Relaxed structures from a DFT study of gaseous AlI2; name: aluminium diiodide

They can include metastable forms and fragments. An ion may have rearranged or come apart. Learned potentials proposed many of the starting structures.

The neutral form of AlI2 (1 Al and 2 I atoms, doublet), relaxed in ωB97X-D3(BJ):
3
pbc="F F F"
Al -0.621 -0.315 -0.472
I -1.116 1.018 1.538
I 1.736 -0.703 -1.066

The cation of AlI2 (1 Al and 2 I atoms, charge +1, singlet), relaxed in ωB97X-D3(BJ):
3
pbc="F F F"
Al 0.004 0.001 -0.004
I -1.347 -1.02 -1.616
I 1.343 1.019 1.62

The anion of AlI2 (1 Al and 2 I atoms, charge -1, singlet), relaxed in ωB97X-D3(BJ):
3
pbc="F F F"
Al -0.87 -0.467 -0.64
I -0.918 1.048 1.564
I 1.788 -0.581 -0.924
